Relaxed crystal structures

Ca3Mn2P2F4 (I4/mmm), relaxed in r2SCAN:
{"group": "I4/mmm", "cell": {"a": 3.89, "c": 22.57}, "sites": [["Ca", "2a", 0, 0, 0], ["Ca", "4e", 0, 0, 0.3827], ["Mn", "4d", 0, 0.5, 0.25], ["P", "4e", 0, 0, 0.1865], ["F", "8g", 0, 0.5, 0.0594]]}

Ca3Mn2As2F4 (I4/mmm), relaxed in r2SCAN:
{"group": "I4/mmm", "cell": {"a": 3.946, "c": 23.033}, "sites": [["Ca", "2a", 0, 0, 0], ["Ca", "4e", 0, 0, 0.3862], ["Mn", "4d", 0, 0.5, 0.25], ["As", "4e", 0, 0, 0.1819], ["F", "8g", 0, 0.5, 0.0577]]}

Ca3Mn2N2F4 (Immm), relaxed in r2SCAN:
{"group": "Immm", "cell": {"a": 3.54, "b": 3.884, "c": 21.711}, "sites": [["Ca", "2a", 0, 0, 0], ["Ca", "4i", 0, 0, 0.373], ["Mn", "4i", 0, 0, 0.2338], ["N", "4j", 0.5, 0, 0.2944], ["F", "4j", 0.5, 0, 0.0694], ["F", "4j", 0.5, 0, 0.4407]]}

Ca3Mg2N2F4 (Immm), no spin, relaxed in r2SCAN:
{"group": "Immm", "cell": {"a": 3.551, "b": 4.007, "c": 21.679}, "sites": [["Ca", "2a", 0, 0, 0], ["Ca", "4i", 0, 0, 0.3745], ["Mg", "4i", 0, 0, 0.236], ["N", "4j", 0.5, 0, 0.2954], ["F", "4j", 0.5, 0, 0.0703], ["F", "4j", 0.5, 0, 0.4421]]}

Ca3Mn2N2F4 (Immm), relaxed in HSE06:
{"group": "Immm", "cell": {"a": 3.558, "b": 3.948, "c": 21.776}, "sites": [["Ca", "2a", 0, 0, 0], ["Ca", "4i", 0, 0, 0.3736], ["Mn", "4i", 0, 0, 0.2342], ["N", "4j", 0.5, 0, 0.296], ["F", "4j", 0.5, 0, 0.0699], ["F", "4j", 0.5, 0, 0.4413]]}

Ca3Mn2N2F4 (R-3m), relaxed in r2SCAN:
{"group": "R-3m", "cell": {"a": 3.646, "c": 37.554}, "sites": [["Ca", "3a", 0, 0, 0], ["Ca", "6c", 0, 0, 0.4225], ["Mn", "6c", 0, 0, 0.1482], ["N", "6c", 0, 0, 0.2025], ["F", "6c", 0, 0, 0.0654], ["F", "6c", 0, 0, 0.3567]]}

Ca3Mn2N2F4 (Pmmn), relaxed in r2SCAN:
{"group": "Pmmn", "origin": 1, "cell": {"a": 3.534, "b": 3.903, "c": 21.653}, "sites": [["Ca", "2a", 0, 0, 0.0625], ["Ca", "2a", 0, 0, 0.6914], ["Ca", "2a", 0, 0, 0.4351], ["Mn", "2a", 0, 0, 0.8306], ["Mn", "2a", 0, 0, 0.2014], ["N", "2b", 0, 0.5, 0.8596], ["N", "2b", 0, 0.5, 0.2301], ["F", "2b", 0, 0.5, 0.0114], ["F", "2b", 0, 0.5, 0.6366], ["F", "2b", 0, 0.5, 0.3787], ["F", "2b", 0, 0.5, 0.5011]]}
